Relaxed surfaces of Sr19In8N7 (Fm-3m)

Miller indices refer to the conventional cell with roughly a = 15.7 Å. A slab's termination, or an adsorbate's site, needn't be the most stable one. Unless it was free, the lattice is the bulk crystal's, which may come from another functional.

A (111) slab with In8N7Sr17 beyond the crystal's formula (32 In, 28 N and 74 Sr atoms), relaxed in r2SCAN+rVV10:
134
Lattice="11.0022 0 0 0 19.0565 0 0 0 33.3666" pbc="T T F"
Sr 8.804 7.387 8.868
Sr 8.937 1.053 9.146
Sr 7.36 10.723 9.112
Sr 10.865 16.997 9.101
Sr 1.682 1.252 9.224
Sr 5.206 7.486 9.151
Sr 3.651 10.816 9.315
Sr 3.806 17.292 9.37
In 0.083 11.003 9.54
In 5.279 1.552 9.625
In 6.825 4.105 9.563
Sr 10.714 4.487 9.601
Sr 1.424 7.733 9.624
In 9.627 13.562 9.643
In 1.6 13.657 9.595
Sr 5.904 14.048 9.605
In 3.815 4.146 9.675
N 7.248 8.5 10.274
N 1.91 18.078 10.465
N 9.171 18.083 10.535
N 10.833 2.339 10.615
N 5.649 11.925 10.577
N 10.228 6.872 10.722
N 3.473 8.575 10.651
Sr 9.326 9.233 11.85
Sr 7.244 18.899 11.945
Sr 7.475 6.408 11.967
Sr 9.074 15.981 11.965
Sr 10.896 0.024 12.13
Sr 5.625 9.554 12.145
Sr 1.726 15.953 12.098
Sr 3.762 6.435 12.235
In 0.195 12.653 12.223
Sr 3.524 0.142 12.334
Sr 8.943 3.009 12.308
Sr 1.702 3.167 12.309
In 5.373 3.198 12.267
Sr 7.636 12.533 12.304
Sr 3.857 12.789 12.365
Sr 2.009 9.719 12.486
In 5.338 15.983 12.576
In 0.058 6.257 12.668
N 5.642 7.34 13.682
N 7.641 10.48 13.694
N 10.917 16.827 13.651
N 8.932 0.98 13.769
N 1.767 1.13 13.835
N 3.819 10.716 13.911
Sr 5.708 5.187 15.023
Sr 9.677 11.2 15.015
Sr 10.885 14.683 14.974
In 6.911 14.956 14.979
Sr 6.954 1.745 15.092
In 9.506 5.376 15.084
In 1.705 5.481 15.089
Sr 7.516 8.353 15.052
In 3.823 15.059 15.114
In 5.375 17.652 15.141
Sr 9.075 17.858 15.058
Sr 1.685 17.972 15.132
Sr 10.774 1.975 15.217
In 0.16 8.086 15.171
Sr 3.909 8.496 15.207
Sr 5.852 11.532 15.197
Sr 3.405 2.304 15.372
Sr 2.21 11.887 15.509
N 5.501 3.176 16.683
N 0 12.704 16.683
Sr 8.792 13.522 17.858
Sr 7.598 4.048 17.994
Sr 0.228 4.377 18.15
Sr 9.317 7.436 18.234
In 5.628 7.757 18.225
Sr 5.15 13.877 18.169
Sr 7.094 16.913 18.159
In 10.842 17.322 18.195
In 9.297 0.871 18.278
In 1.496 0.976 18.283
Sr 5.294 1.165 18.343
Sr 4.048 4.607 18.275
Sr 1.928 7.55 18.309
In 7.179 10.35 18.253
Sr 3.487 17.055 18.315
In 4.092 10.452 18.387
Sr 0.117 10.725 18.393
Sr 1.325 14.209 18.352
N 9.235 5.222 19.532
N 7.184 14.692 19.455
N 2.071 5.372 19.598
N 0.085 8.582 19.716
N 3.361 14.929 19.673
N 5.36 18.068 19.685
In 10.944 0.095 20.698
In 5.664 9.426 20.791
Sr 8.993 15.689 20.88
Sr 7.478 6.21 21.032
Sr 7.145 12.62 21.001
In 5.629 3.155 21.099
Sr 9.3 3.185 21.058
Sr 2.06 3.343 21.059
In 10.808 12.756 21.143
Sr 3.366 12.876 21.062
Sr 7.24 18.973 21.132
Sr 0.106 6.329 21.236
Sr 5.377 15.854 21.221
Sr 9.277 9.455 21.268
Sr 3.759 6.509 21.421
Sr 1.928 9.428 21.402
Sr 3.528 19 21.4
Sr 1.676 16.175 21.517
N 0.774 18.537 22.644
N 7.529 16.833 22.715
N 0.169 4.013 22.751
N 1.831 7.325 22.831
N 5.354 13.484 22.79
N 9.092 7.331 22.901
N 3.754 16.908 23.093
In 7.187 2.206 23.692
In 5.723 4.8 23.741
In 1.375 11.847 23.724
Sr 9.578 17.676 23.743
Sr 0.288 1.865 23.766
In 4.177 2.247 23.804
Sr 5.098 11.36 23.762
In 9.402 11.751 23.772
In 10.919 14.405 23.827
Sr 7.196 8.117 23.996
Sr 9.32 5.1 24.143
Sr 7.351 14.592 24.052
Sr 2.065 5.299 24.22
Sr 5.797 17.923 24.216
Sr 0.137 8.412 24.265
Sr 3.642 14.685 24.255
Sr 2.198 18.022 24.499

A (111) slab with Sr2 beyond the crystal's formula (32 In, 28 N and 78 Sr atoms), relaxed in r2SCAN+rVV10:
138
Lattice="11.0022 0 0 0 19.0565 0 0 0 36.3587" pbc="T T F"
Sr 4.562 3.132 7.59
N 5.529 3.198 9.592
Sr 7.851 3.438 10.214
Sr 10.416 10.44 10.524
Sr 0.485 4.177 10.604
Sr 9.087 7.109 10.56
Sr 1.893 7.57 10.625
Sr 5.63 13.774 10.72
Sr 3.524 16.876 10.737
Sr 7.182 17.178 10.703
Sr 2.054 13.364 10.82
Sr 9.315 14.198 10.753
Sr 4.867 1.286 10.942
Sr 4.397 4.905 10.879
In 6.965 10.626 11.142
In 9.484 0.586 11.214
In 4.003 10.401 11.197
In 0.081 17.218 11.192
In 1.399 0.857 11.272
In 5.742 7.991 11.282
N 9.271 4.978 11.795
N 10.835 8.529 11.864
N 2.137 5.448 12.015
N 3.632 14.634 12.039
N 7.47 14.943 12.014
N 5.3 18.094 12.078
Sr 7.456 5.983 13.512
Sr 9.49 3.051 13.58
Sr 2.111 3.375 13.64
Sr 0.056 6.339 13.562
Sr 8.939 9.3 13.64
Sr 1.584 9.639 13.596
Sr 7.105 0.079 13.704
Sr 7.489 12.856 13.727
Sr 1.842 15.662 13.726
Sr 5.476 15.897 13.691
Sr 3.661 6.701 13.803
In 5.507 9.671 13.844
Sr 3.88 12.673 13.848
Sr 9.071 16.119 13.79
Sr 3.471 18.876 13.856
In 10.991 18.954 13.859
In 5.532 3.168 14.049
In 10.982 12.704 14.021
N 0.202 4.164 15.182
N 9.007 7.255 15.151
N 1.795 7.649 15.233
N 5.666 13.711 15.315
N 3.5 16.805 15.318
N 7.283 17.123 15.295
In 7.111 2.401 16.549
In 5.385 4.942 16.539
Sr 7.024 8.092 16.542
Sr 0.464 2.043 16.574
In 4.048 2.201 16.571
Sr 9.294 5.147 16.567
Sr 1.863 5.487 16.635
Sr 10.791 8.423 16.609
In 9.519 11.696 16.575
In 1.55 11.944 16.608
In 10.85 14.453 16.604
Sr 3.422 8.988 16.685
Sr 5.974 11.622 16.738
Sr 3.787 14.699 16.733
Sr 7.365 15.003 16.709
Sr 1.525 17.564 16.721
Sr 5.317 17.938 16.706
Sr 8.967 18.4 16.697
N 0 0 18.179
N 5.501 9.528 18.179
Sr 9.477 1.492 19.638
Sr 3.638 4.053 19.649
Sr 7.215 4.358 19.625
Sr 5.028 7.434 19.621
Sr 2.035 0.657 19.661
Sr 5.686 1.118 19.653
Sr 7.58 10.069 19.674
Sr 9.139 13.57 19.723
In 0.152 4.604 19.755
In 9.452 7.112 19.751
In 1.483 7.361 19.784
Sr 0.211 10.633 19.75
Sr 3.978 10.964 19.817
Sr 1.709 13.909 19.791
In 5.617 14.115 19.819
In 3.891 16.656 19.81
In 6.955 16.855 19.788
Sr 10.538 17.013 19.784
N 7.502 2.251 21.04
N 5.336 5.345 21.044
N 3.719 1.933 21.063
N 9.208 11.408 21.126
N 1.995 11.801 21.207
N 10.8 14.893 21.176
In 0.021 6.352 22.337
In 5.47 15.888 22.31
In 0.012 0.102 22.5
Sr 7.531 0.18 22.503
Sr 7.123 6.384 22.511
In 5.495 9.385 22.515
Sr 1.931 2.938 22.569
Sr 9.16 3.394 22.632
Sr 3.514 6.2 22.632
Sr 7.341 12.356 22.556
Sr 5.526 3.16 22.667
Sr 2.063 9.756 22.719
Sr 8.892 15.681 22.719
Sr 3.897 18.977 22.655
Sr 9.418 9.417 22.763
Sr 10.946 12.717 22.797
Sr 3.546 13.073 22.847
Sr 1.512 16.005 22.779
N 5.703 0.962 24.281
N 3.533 4.113 24.344
N 7.37 4.423 24.32
N 8.865 13.609 24.344
N 0.167 10.527 24.495
N 1.731 14.078 24.563
In 5.26 11.065 25.077
In 9.603 18.199 25.086
In 1.519 18.47 25.145
In 10.921 1.839 25.167
In 4.037 8.431 25.216
In 6.999 8.655 25.162
Sr 6.136 17.771 25.416
Sr 8.948 5.693 25.538
Sr 6.605 14.152 25.48
Sr 7.479 2.18 25.622
Sr 1.687 4.859 25.606
Sr 5.372 5.283 25.639
Sr 3.82 1.879 25.656
Sr 9.109 11.486 25.734
Sr 0.586 8.616 25.834
Sr 1.915 11.947 25.799
Sr 10.517 14.879 25.755
Sr 3.151 15.619 26.145
N 5.473 15.858 26.767
Sr 6.44 15.924 28.769

A (111) slab (32 In, 28 N and 76 Sr atoms), relaxed in r2SCAN+rVV10:
136
Lattice="11.0022 0 0 0 19.0565 0 0 0 33.3666" pbc="T T F"
Sr 3.581 17.268 8.888
Sr 7.421 17.268 8.888
Sr 5.501 7.426 9.101
Sr 1.765 7.685 9.112
Sr 9.238 7.685 9.112
Sr 0 16.988 9.108
Sr 1.824 1.286 9.222
Sr 9.179 1.286 9.222
Sr 3.651 10.73 9.179
Sr 7.352 10.73 9.179
In 5.501 1.407 9.538
In 0 10.985 9.478
Sr 5.501 13.942 9.488
In 4.011 4.021 9.644
In 6.991 4.021 9.644
In 1.489 13.596 9.596
In 9.513 13.596 9.596
Sr 0 4.56 9.676
N 3.582 8.478 10.432
N 7.421 8.478 10.432
N 1.933 18.034 10.41
N 9.07 18.034 10.41
N 5.501 11.829 10.553
N 0 2.345 10.658
N 0 6.954 10.66
Sr 1.84 15.904 12.044
Sr 9.162 15.904 12.044
Sr 3.672 6.373 12.057
Sr 7.331 6.373 12.057
Sr 5.501 9.515 12.11
Sr 0 19.041 12.141
Sr 1.813 9.459 12.164
Sr 9.189 9.459 12.164
In 0 12.59 12.23
Sr 3.646 19.018 12.177
Sr 7.356 19.018 12.177
In 5.501 3.039 12.267
Sr 3.623 12.619 12.304
Sr 7.379 12.619 12.304
Sr 1.876 3.076 12.383
Sr 9.126 3.076 12.383
In 5.501 15.868 12.569
In 0 6.293 12.73
N 5.501 7.26 13.609
N 0 16.784 13.597
N 3.588 10.527 13.745
N 7.414 10.527 13.745
N 1.902 0.983 13.791
N 9.1 0.983 13.791
Sr 5.501 5.103 14.934
Sr 0 14.635 14.946
In 1.631 5.417 15.081
In 9.371 5.417 15.081
Sr 3.704 8.359 15.086
Sr 7.298 8.359 15.086
In 3.946 14.924 15.085
In 7.056 14.924 15.085
In 5.501 17.599 15.141
Sr 1.806 17.841 15.095
Sr 9.196 17.841 15.095
In 0 8.137 15.193
Sr 5.501 11.51 15.183
Sr 0 1.909 15.259
Sr 3.706 1.922 15.29
Sr 7.296 1.922 15.29
Sr 1.803 11.483 15.263
Sr 9.199 11.483 15.263
N 5.501 3.176 16.683
N 0 12.704 16.683
Sr 0 4.443 18.108
Sr 3.706 4.43 18.077
Sr 7.296 4.43 18.077
Sr 1.803 13.925 18.103
Sr 9.199 13.925 18.103
In 5.501 7.809 18.225
Sr 5.501 13.899 18.183
In 0 17.271 18.174
In 1.631 0.935 18.286
In 9.371 0.935 18.286
Sr 1.806 7.568 18.272
Sr 9.196 7.568 18.272
In 3.946 10.485 18.282
In 7.056 10.485 18.282
Sr 3.704 17.05 18.281
Sr 7.298 17.05 18.281
Sr 5.501 1.249 18.433
Sr 0 10.774 18.421
N 1.902 5.369 19.575
N 9.1 5.369 19.575
N 3.588 14.882 19.622
N 7.414 14.882 19.622
N 0 8.625 19.77
N 5.501 18.149 19.758
In 0 0.059 20.637
In 5.501 9.54 20.798
Sr 1.876 3.276 20.983
Sr 9.126 3.276 20.983
In 5.501 3.313 21.099
In 0 12.818 21.136
Sr 3.623 12.79 21.063
Sr 7.379 12.79 21.063
Sr 0 6.367 21.226
Sr 3.646 6.391 21.19
Sr 7.356 6.391 21.19
Sr 1.813 15.949 21.203
Sr 9.189 15.949 21.203
Sr 1.84 9.505 21.322
Sr 9.162 9.505 21.322
Sr 5.501 15.894 21.257
Sr 3.672 19.035 21.31
Sr 7.331 19.035 21.31
N 0 4.007 22.708
N 0 18.455 22.706
N 5.501 13.579 22.814
N 3.582 16.931 22.935
N 7.421 16.931 22.935
N 1.933 7.375 22.957
N 9.07 7.375 22.957
Sr 0 1.792 23.69
In 4.011 2.332 23.722
In 6.991 2.332 23.722
In 5.501 4.945 23.828
In 1.489 11.813 23.77
In 9.513 11.813 23.77
Sr 5.501 11.467 23.878
In 0 14.424 23.889
Sr 1.824 5.066 24.144
Sr 9.179 5.066 24.144
Sr 3.651 14.678 24.188
Sr 7.352 14.678 24.188
Sr 0 8.42 24.258
Sr 1.765 17.724 24.255
Sr 9.238 17.724 24.255
Sr 5.501 17.982 24.266
Sr 3.581 8.141 24.479
Sr 7.421 8.141 24.479

A (111) slab with In8N5Sr17 beyond the crystal's formula (32 In, 26 N and 74 Sr atoms), relaxed in r2SCAN+rVV10:
132
Lattice="11.0022 0 0 0 19.0565 0 0 0 30.3744" pbc="T T F"
Sr 3.137 3.924 7.309
Sr 5.409 13.732 7.647
Sr 3.551 16.883 7.58
Sr 10.719 4.275 7.677
Sr 1.982 7.404 7.66
Sr 9.259 7.696 7.729
Sr 7.337 16.929 7.724
Sr 5.725 1.072 7.767
Sr 7.033 4.698 7.909
Sr 0.621 10.816 8.026
Sr 9.344 13.91 8.014
In 1.344 0.866 8.065
In 9.348 0.992 8.15
In 5.572 7.834 8.18
In 4.142 10.379 8.188
In 7.111 10.433 8.198
In 10.785 17.409 8.156
N 1.849 5.157 8.896
N 8.999 5.467 9.034
N 0.245 8.71 9.027
N 3.716 14.898 9.018
N 5.491 18.139 8.984
N 7.461 14.778 9.058
Sr 1.798 15.823 10.404
Sr 3.712 6.112 10.538
Sr 3.529 12.843 10.491
Sr 1.68 3.148 10.648
Sr 5.43 15.902 10.626
Sr 3.584 19 10.592
Sr 9.05 3.313 10.73
Sr 0.066 6.388 10.654
In 10.833 0.073 10.761
Sr 2.125 9.37 10.844
In 5.629 9.531 10.83
Sr 9.408 9.662 10.765
Sr 7.176 12.74 10.751
Sr 7.287 19.012 10.811
Sr 7.467 6.616 10.868
Sr 9.062 15.948 10.911
In 5.535 3.113 10.996
In 10.936 12.786 11.099
N 3.469 16.986 12.145
N 10.94 4.198 12.226
N 2.09 7.289 12.224
N 5.338 13.687 12.237
N 9.289 7.615 12.324
N 7.281 16.976 12.367
Sr 1.519 17.908 13.423
In 3.974 2.293 13.503
Sr 3.516 14.864 13.55
Sr 10.803 2.078 13.642
In 7.071 2.223 13.627
In 5.658 4.878 13.555
Sr 1.845 5.17 13.62
Sr 4.095 8.006 13.626
Sr 5.098 11.563 13.566
In 1.422 11.791 13.57
In 9.356 11.955 13.616
In 10.961 14.535 13.632
Sr 5.277 17.969 13.636
Sr 9.234 5.433 13.698
Sr 0.281 8.399 13.692
Sr 7.096 14.797 13.715
Sr 7.627 8.884 13.8
Sr 8.92 18.051 13.962
N 0 0 15.187
N 5.501 9.528 15.187
Sr 2.082 1.006 16.412
Sr 3.375 10.173 16.575
Sr 5.725 1.088 16.738
Sr 3.906 4.26 16.659
In 0.041 4.521 16.743
Sr 10.721 10.657 16.683
Sr 6.907 11.05 16.748
Sr 1.768 13.623 16.676
In 3.932 16.833 16.748
Sr 0.199 16.979 16.732
Sr 7.487 4.193 16.825
In 1.646 7.101 16.758
In 9.581 7.265 16.804
Sr 5.904 7.493 16.809
Sr 9.157 13.887 16.754
In 5.345 14.178 16.819
In 7.028 16.764 16.871
Sr 9.483 1.148 16.952
N 3.722 2.08 18.007
N 5.664 5.37 18.137
N 1.713 11.441 18.05
N 0.063 14.859 18.149
N 7.533 2.071 18.229
N 8.912 11.767 18.15
In 0.066 6.271 19.276
In 5.467 15.944 19.379
Sr 1.941 3.108 19.464
In 5.373 9.526 19.545
Sr 8.877 9.687 19.53
Sr 3.535 12.44 19.507
Sr 3.715 0.045 19.563
Sr 3.826 6.316 19.624
Sr 1.594 9.394 19.609
Sr 1.952 15.743 19.644
In 0.17 18.983 19.613
Sr 5.572 3.155 19.749
Sr 10.937 12.669 19.721
Sr 9.323 15.908 19.726
Sr 7.418 0.056 19.783
Sr 7.291 12.945 19.837
Sr 7.473 6.214 19.884
Sr 9.205 3.234 19.97
N 3.542 4.278 21.316
N 10.758 10.346 21.348
N 2.004 13.59 21.341
N 5.511 0.917 21.39
N 7.286 4.159 21.356
N 9.154 13.9 21.478
In 0.218 1.648 22.218
In 3.891 8.623 22.177
In 6.861 8.678 22.187
In 5.43 11.223 22.194
In 1.654 18.064 22.225
Sr 10.381 8.241 22.348
In 9.659 18.19 22.309
Sr 1.659 5.146 22.36
Sr 3.969 14.358 22.466
Sr 1.743 11.361 22.645
Sr 5.278 17.985 22.607
Sr 3.665 2.127 22.65
Sr 5.594 5.325 22.727
Sr 9.02 11.652 22.714
Sr 0.283 14.782 22.698
Sr 7.451 2.174 22.794
Sr 7.865 15.132 23.065

A (111) slab with In8N6Sr19 beyond the crystal's formula (16 In, 13 N and 38 Sr atoms), relaxed in r2SCAN+rVV10:
67
Lattice="11.0022 0 0 -5.5011 9.5282 0 0 0 30.3744" pbc="T T F"
Sr 5.501 0.985 7.641
Sr 3.604 4.272 7.641
Sr 7.399 4.272 7.641
Sr 0 4.179 7.667
Sr -1.882 7.439 7.667
Sr 1.882 7.439 7.667
In 1.503 0.868 8.129
In 9.499 0.868 8.129
In 5.501 7.792 8.129
N -1.93 5.238 8.982
N 1.93 5.238 8.982
N 0 8.58 8.982
Sr 0 6.352 10.639
Sr -1.811 3.195 10.707
Sr 1.811 3.195 10.707
Sr -3.639 6.362 10.707
Sr 3.639 6.362 10.707
Sr -1.829 9.499 10.707
Sr 1.829 9.499 10.707
In 0 0 10.806
In 5.501 3.176 11.005
N 0 4.173 12.23
N -1.887 7.442 12.23
N 1.887 7.442 12.23
In 3.952 2.282 13.582
In 7.05 2.282 13.582
In 5.501 4.964 13.582
Sr 0 2.095 13.667
Sr -1.806 5.31 13.654
Sr 1.806 5.31 13.654
Sr 0 8.437 13.654
Sr -3.687 8.481 13.667
Sr 3.687 8.481 13.667
N 0 0 15.187
Sr 1.814 1.047 16.708
Sr 9.188 1.047 16.708
Sr 5.501 1.091 16.72
Sr 3.695 4.219 16.72
Sr 7.307 4.219 16.72
Sr 5.501 7.434 16.708
In 0 4.564 16.793
In -1.549 7.246 16.793
In 1.549 7.246 16.793
N 3.614 2.086 18.144
N 7.388 2.086 18.144
N 5.501 5.355 18.144
In 0 6.352 19.369
In 0 0 19.568
Sr 3.673 0.029 19.667
Sr 7.33 0.029 19.667
Sr 1.862 3.166 19.667
Sr 5.501 3.176 19.735
Sr 9.141 3.166 19.667
Sr 3.69 6.333 19.667
Sr 7.312 6.333 19.667
N 5.501 0.948 21.392
N 3.571 4.29 21.392
N 7.431 4.29 21.392
In 0 1.736 22.245
In -3.998 8.66 22.245
In 3.998 8.66 22.245
Sr 3.619 2.09 22.707
Sr 7.383 2.09 22.707
Sr -1.897 5.257 22.733
Sr 1.897 5.257 22.733
Sr 5.501 5.349 22.707
Sr 0 8.543 22.733

A (111) slab with In2N7Sr17 beyond the crystal's formula (26 In, 28 N and 74 Sr atoms), relaxed in r2SCAN+rVV10:
128
Lattice="11.0022 0 0 0 19.0565 0 0 0 33.3666" pbc="T T F"
Sr 0 3.638 8.747
Sr 1.902 0.507 9.078
Sr 9.101 0.507 9.078
Sr 3.719 10.169 9.058
Sr 7.283 10.169 9.058
In 3.988 3.719 9.323
In 7.014 3.719 9.323
Sr 5.501 6.968 9.328
In 5.501 1.157 9.61
Sr 1.835 6.66 9.601
Sr 9.168 6.66 9.601
Sr 0 16.278 9.607
Sr 3.69 16.423 9.618
Sr 7.312 16.423 9.618
N 0 1.704 10.155
N 5.501 11.276 10.36
N 3.536 8.112 10.609
N 7.466 8.112 10.609
N 0 5.08 10.674
N 1.946 17.532 10.69
N 9.056 17.532 10.69
Sr 3.745 12.574 11.713
Sr 7.258 12.574 11.713
In 0 12.883 11.719
Sr 1.702 3.152 11.76
Sr 9.3 3.152 11.76
In 5.501 3.196 12.063
Sr 5.501 9.417 12.119
Sr 1.872 9.536 12.11
Sr 9.13 9.536 12.11
Sr 0 18.966 12.165
Sr 3.629 19.049 12.248
Sr 7.373 19.049 12.248
Sr 3.755 6.282 12.523
Sr 7.247 6.282 12.523
In 0 6.245 12.564
In 5.501 15.608 12.64
Sr 1.799 15.821 12.683
Sr 9.204 15.821 12.683
N 1.886 1.183 13.63
N 9.116 1.183 13.63
N 3.572 10.725 13.57
N 7.43 10.725 13.57
N 5.501 7.388 13.962
N 0 16.954 14.067
Sr 3.647 2.533 14.899
Sr 7.355 2.533 14.899
In 0 8.135 14.884
Sr 5.501 11.825 14.889
Sr 1.833 12.064 14.861
Sr 9.169 12.064 14.861
In 5.501 17.612 14.944
Sr 0 2.276 14.963
In 1.563 5.444 15.101
In 9.439 5.444 15.101
Sr 3.647 8.719 15.148
Sr 7.355 8.719 15.148
In 3.964 14.987 15.266
In 7.038 14.987 15.266
Sr 1.84 18.28 15.267
Sr 9.162 18.28 15.267
Sr 5.501 5.589 15.749
Sr 0 15.129 15.825
N 5.501 3.176 16.683
N 0 12.704 16.683
Sr 0 10.28 17.542
Sr 5.501 0.764 17.618
Sr 1.84 7.128 18.1
Sr 9.162 7.128 18.1
In 3.964 10.422 18.1
In 7.038 10.422 18.1
Sr 3.647 16.689 18.218
Sr 7.355 16.689 18.218
In 1.563 0.908 18.266
In 9.439 0.908 18.266
Sr 0 4.076 18.403
In 5.501 7.797 18.422
Sr 3.647 3.82 18.468
Sr 7.355 3.82 18.468
Sr 1.833 13.345 18.505
Sr 9.169 13.345 18.505
Sr 5.501 13.583 18.478
In 0 17.273 18.482
N 0 8.455 19.299
N 5.501 18.02 19.405
N 1.886 5.169 19.737
N 9.116 5.169 19.737
N 3.572 14.684 19.797
N 7.43 14.684 19.797
Sr 1.799 9.587 20.684
Sr 9.204 9.587 20.684
In 5.501 9.801 20.727
In 0 0.108 20.803
Sr 3.755 0.07 20.843
Sr 7.247 0.07 20.843
Sr 3.629 6.36 21.119
Sr 7.373 6.36 21.119
Sr 0 6.442 21.202
Sr 5.501 15.991 21.248
In 5.501 3.156 21.303
Sr 1.872 15.872 21.257
Sr 9.13 15.872 21.257
Sr 1.702 3.2 21.606
Sr 9.3 3.2 21.606
In 0 12.526 21.648
Sr 3.745 12.834 21.653
Sr 7.258 12.834 21.653
N 0 1.272 22.693
N 1.946 7.876 22.677
N 9.056 7.876 22.677
N 3.536 17.296 22.757
N 7.466 17.296 22.757
N 5.501 14.132 23.006
N 0 4.648 23.212
Sr 3.69 8.986 23.749
Sr 7.312 8.986 23.749
In 5.501 5.195 23.757
Sr 0 9.131 23.76
Sr 1.835 18.749 23.766
Sr 9.168 18.749 23.766
In 3.988 2.633 24.044
In 7.014 2.633 24.044
Sr 5.501 18.441 24.039
Sr 1.902 5.845 24.289
Sr 9.101 5.845 24.289
Sr 3.719 15.24 24.309
Sr 7.283 15.24 24.309
Sr 0 2.714 24.62

A (111) slab with In2N6Sr17 beyond the crystal's formula (10 In, 13 N and 36 Sr atoms), relaxed in r2SCAN+rVV10:
59
Lattice="11.0022 0 0 -5.5011 9.5282 0 0 0 30.3744" pbc="T T F"
Sr 1.37 1.25 7.555
Sr 5.104 7.717 7.555
Sr -0.596 4.516 8.026
Sr 1.292 7.786 8.026
Sr 8.65 1.358 8.065
N -4.048 8.69 8.846
N -0.302 2.446 9.13
N 3.232 8.567 9.13
Sr 3.485 0.028 10.189
In 5.634 3.1 10.19
Sr 7.22 6.496 10.189
Sr 1.803 3.169 10.641
Sr 3.658 6.382 10.641
Sr 10.891 0.064 10.665
In -0.31 6.531 11.085
Sr 7.283 0.067 11.157
Sr 9.085 3.187 11.157
N 1.988 1.09 12.068
N 5.551 7.262 12.068
N 9.165 1.061 12.541
Sr 4.054 1.895 13.349
Sr 5.887 5.07 13.349
In 1.481 5.497 13.331
Sr -3.509 8.378 13.383
Sr 0.253 2.008 13.702
In -1.551 5.476 13.748
In -0.017 8.133 13.748
Sr 3.889 8.306 13.702
Sr 7.628 1.948 14.363
N 5.501 3.176 15.187
Sr 3.374 4.404 16.012
In 1.551 0.876 16.627
In 5.518 7.747 16.627
Sr -0.253 4.344 16.672
Sr 1.612 7.575 16.672
In 9.521 0.855 17.044
Sr 5.115 1.282 17.025
Sr 6.948 4.458 17.025
Sr -1.992 7.502 16.991
N 1.837 5.291 17.833
N -1.988 5.263 18.306
N -0.05 8.618 18.306
Sr 1.918 3.165 19.217
Sr 3.719 6.285 19.217
In -5.191 9.349 19.289
Sr -1.803 3.183 19.734
Sr 0.112 6.288 19.71
Sr 1.843 9.498 19.734
In 5.369 3.253 20.184
Sr -3.485 6.325 20.185
Sr -1.719 9.384 20.185
N 0.302 3.907 21.245
N 2.269 7.313 21.245
N -1.453 7.191 21.529
Sr 0.596 1.836 22.348
Sr 2.353 4.994 22.309
Sr 4.209 8.095 22.348
Sr -1.37 5.102 22.819
Sr 0.397 8.164 22.819

A (111) slab with In2N5Sr19 beyond the crystal's formula (26 In, 26 N and 76 Sr atoms), relaxed in r2SCAN+rVV10:
128
Lattice="11.0022 0 0 0 19.0565 0 0 0 30.3744" pbc="T T F"
Sr 1.876 14.319 7.247
Sr 9.127 14.319 7.247
Sr 3.437 4.378 7.281
Sr 7.565 4.378 7.281
Sr 5.501 13.949 7.47
Sr 0 4.409 7.645
Sr 3.68 17.24 7.681
Sr 7.322 17.24 7.681
Sr 1.883 7.68 7.813
Sr 9.119 7.68 7.813
In 0 17.382 8.003
In 1.49 0.946 8.121
In 9.512 0.946 8.121
Sr 0 10.901 8.116
Sr 5.501 1.357 8.175
N 3.585 14.874 8.8
N 7.417 14.874 8.8
N 1.976 5.39 8.908
N 9.026 5.39 8.908
N 0 8.714 9.141
N 5.501 18.249 9.114
In 5.501 9.39 10.252
Sr 3.667 12.716 10.355
Sr 7.335 12.716 10.355
Sr 1.857 3.233 10.571
Sr 9.145 3.233 10.571
Sr 1.854 15.863 10.643
Sr 5.501 15.879 10.587
Sr 9.148 15.863 10.643
Sr 3.662 6.339 10.689
Sr 7.34 6.339 10.689
Sr 0 6.368 10.687
In 0 18.952 10.724
Sr 3.617 18.999 10.886
Sr 7.385 18.999 10.886
Sr 1.895 9.453 10.964
Sr 9.108 9.453 10.964
In 5.501 3.189 11.15
In 0 12.796 11.069
N 5.501 13.563 11.974
N 0 4.087 12.108
N 3.595 16.859 12.24
N 7.407 16.859 12.24
N 1.908 7.337 12.316
N 9.094 7.337 12.316
Sr 5.501 11.293 13.168
Sr 0 1.89 13.416
Sr 3.714 14.619 13.513
Sr 7.288 14.619 13.513
In 3.94 2.219 13.625
In 7.063 2.219 13.625
Sr 1.8 5.117 13.623
Sr 9.203 5.117 13.623
In 1.562 11.789 13.556
In 9.441 11.789 13.556
In 5.501 4.891 13.713
In 0 14.47 13.669
Sr 5.501 17.815 13.709
Sr 0 8.287 13.777
Sr 1.813 17.772 13.814
Sr 9.189 17.772 13.814
Sr 3.7 8.153 13.936
Sr 7.302 8.153 13.936
N 0 0 15.187
N 5.501 9.528 15.187
Sr 3.7 10.904 16.439
Sr 7.302 10.904 16.439
Sr 1.813 1.284 16.56
Sr 9.189 1.284 16.56
Sr 0 10.769 16.597
Sr 5.501 1.242 16.665
In 0 4.586 16.706
In 5.501 14.165 16.661
In 3.94 16.837 16.749
In 7.063 16.837 16.749
In 1.562 7.268 16.818
In 9.441 7.268 16.818
Sr 1.8 13.939 16.752
Sr 9.203 13.939 16.752
Sr 3.714 4.438 16.861
Sr 7.288 4.438 16.861
Sr 0 17.167 16.958
Sr 5.501 7.763 17.206
N 3.595 2.197 18.134
N 7.407 2.197 18.134
N 1.908 11.72 18.059
N 9.094 11.72 18.059
N 0 14.969 18.267
N 5.501 5.493 18.4
In 5.501 15.867 19.225
In 0 6.26 19.305
Sr 1.895 9.603 19.41
Sr 9.108 9.603 19.41
Sr 3.617 0.058 19.489
Sr 7.385 0.058 19.489
In 0 0.104 19.65
Sr 1.854 3.194 19.732
Sr 9.148 3.194 19.732
Sr 0 12.689 19.687
Sr 3.662 12.717 19.685
Sr 7.34 12.717 19.685
Sr 5.501 3.178 19.788
Sr 1.857 15.824 19.804
Sr 9.145 15.824 19.804
Sr 3.667 6.34 20.019
Sr 7.335 6.34 20.019
In 5.501 9.666 20.123
N 0 10.342 21.233
N 5.501 0.807 21.26
N 1.976 13.666 21.467
N 9.026 13.666 21.467
N 3.585 4.182 21.574
N 7.417 4.182 21.574
Sr 5.501 17.699 22.2
Sr 0 8.156 22.258
In 1.49 18.11 22.254
In 9.512 18.11 22.254
In 0 1.674 22.372
Sr 1.883 11.377 22.561
Sr 9.119 11.377 22.561
Sr 3.68 1.817 22.693
Sr 7.322 1.817 22.693
Sr 0 14.648 22.729
Sr 5.501 5.107 22.904
Sr 1.876 4.738 23.127
Sr 9.127 4.738 23.127
Sr 3.437 14.679 23.094
Sr 7.565 14.679 23.094
